Relaxed crystal structures

SrIn2P2 (P63/mmc), relaxed in HSE06:
{"group": "P6_3/mmc", "cell": {"a": 4.115, "c": 17.925}, "sites": [["Sr", "2a", 0, 0, 0], ["In", "4f", "1/3", "2/3", 0.1721], ["P", "4f", "1/3", "2/3", 0.6089]]}

CaIn2P2 (P63/mmc), relaxed in HSE06:
{"group": "P6_3/mmc", "cell": {"a": 4.041, "c": 17.509}, "sites": [["Ca", "2a", 0, 0, 0], ["In", "4f", "1/3", "2/3", 0.1702], ["P", "4f", "1/3", "2/3", 0.603]]}

RaIn2P2 (P63/mmc), relaxed in HSE06:
{"group": "P6_3/mmc", "cell": {"a": 4.218, "c": 18.738}, "sites": [["Ra", "2a", 0, 0, 0], ["In", "4f", "1/3", "2/3", 0.1754], ["P", "4f", "1/3", "2/3", 0.6179]]}

CaTl2P2 (P63/mmc), relaxed in HSE06:
{"group": "P6_3/mmc", "cell": {"a": 4.128, "c": 17.601}, "sites": [["Ca", "2a", 0, 0, 0], ["Tl", "4f", "1/3", "2/3", 0.1693], ["P", "4f", "1/3", "2/3", 0.6002]]}
